Relaxed crystal structures

Sc3Mg5 (Im-3m), relaxed in r2SCAN:
{"group": "Im-3m", "cell": {"a": 7.176}, "sites": [["Sc", "6b", 0, 0.5, 0.5], ["Mg", "2a", 0, 0, 0], ["Mg", "8c", 0.25, 0.25, 0.25]]}

ScMg (Pm-3m), relaxed in PBEsol:
{"group": "Pm-3m", "cell": {"a": 3.563}, "sites": [["Sc", "1a", 0, 0, 0], ["Mg", "1b", 0.5, 0.5, 0.5]]}

ScMg (Fd-3m), relaxed in r2SCAN:
{"group": "Fd-3m", "origin": 2, "cell": {"a": 7.224}, "sites": [["Sc", "8a", 0.125, 0.125, 0.125], ["Mg", "8b", 0.375, 0.375, 0.375]]}

Sc3Mg (Pm-3m), relaxed in r2SCAN:
{"group": "Pm-3m", "cell": {"a": 4.611}, "sites": [["Mg", "1a", 0, 0, 0], ["Sc", "3c", 0, 0.5, 0.5]]}

ScMg7 (Im-3m), relaxed in r2SCAN:
{"group": "Im-3m", "cell": {"a": 7.135}, "sites": [["Sc", "2a", 0, 0, 0], ["Mg", "6b", 0, 0.5, 0.5], ["Mg", "8c", 0.25, 0.25, 0.25]]}

ScMg6 (R-3m), relaxed in r2SCAN:
{"group": "R-3m", "cell": {"a": 5.024, "c": 21.779}, "sites": [["Sc", "3a", 0, 0, 0], ["Mg", "6c", 0, 0, 0.1411], ["Mg", "6c", 0, 0, 0.2829], ["Mg", "6c", 0, 0, 0.4235]]}

Sc2Mg (P6/mmm), relaxed in r2SCAN:
{"group": "P6/mmm", "cell": {"a": 5.17, "c": 3.023}, "sites": [["Mg", "1a", 0, 0, 0], ["Sc", "2d", "1/3", "2/3", 0.5]]}

ScMg2 (Fd-3m), relaxed in r2SCAN:
{"group": "Fd-3m", "origin": 2, "cell": {"a": 8.246}, "sites": [["Sc", "8a", 0.125, 0.125, 0.125], ["Mg", "16d", 0.5, 0.5, 0.5]]}

ScMg2 (I4/mmm), relaxed in r2SCAN:
{"group": "I4/mmm", "cell": {"a": 3.214, "c": 13.382}, "sites": [["Sc", "2a", 0, 0, 0], ["Mg", "4e", 0, 0, 0.3314]]}

Sc3Mg (P63/mmc), relaxed in r2SCAN:
{"group": "P6_3/mmc", "cell": {"a": 6.49, "c": 5.323}, "sites": [["Mg", "2c", "1/3", "2/3", 0.25], ["Sc", "6h", 0.8325, 0.665, 0.25]]}

ScMg4 (R-3m), relaxed in r2SCAN:
{"group": "R-3m", "cell": {"a": 5, "c": 15.774}, "sites": [["Sc", "3a", 0, 0, 0], ["Mg", "6c", 0, 0, 0.2042], ["Mg", "6c", 0, 0, 0.4027]]}

Sc3Mg (P63/mmc), relaxed in PBEsol:
{"group": "P6_3/mmc", "cell": {"a": 6.44, "c": 5.191}, "sites": [["Mg", "2c", "1/3", "2/3", 0.25], ["Sc", "6h", 0.833, 0.666, 0.25]]}

Sc2Mg (I4/mmm), relaxed in PBEsol:
{"group": "I4/mmm", "cell": {"a": 3.249, "c": 13.249}, "sites": [["Mg", "2a", 0, 0, 0], ["Sc", "4e", 0, 0, 0.3321]]}

ScMg3 (Pm-3n), relaxed in r2SCAN:
{"group": "Pm-3n", "cell": {"a": 5.741}, "sites": [["Sc", "2a", 0, 0, 0], ["Mg", "6c", 0.25, 0, 0.5]]}

ScMg7 (R-3m), relaxed in r2SCAN:
{"group": "R-3m", "cell": {"a": 4.999, "c": 25.058}, "sites": [["Sc", "3a", 0, 0, 0], ["Mg", "3b", 0, 0, 0.5], ["Mg", "6c", 0, 0, 0.1249], ["Mg", "6c", 0, 0, 0.2543], ["Mg", "6c", 0, 0, 0.3779]]}
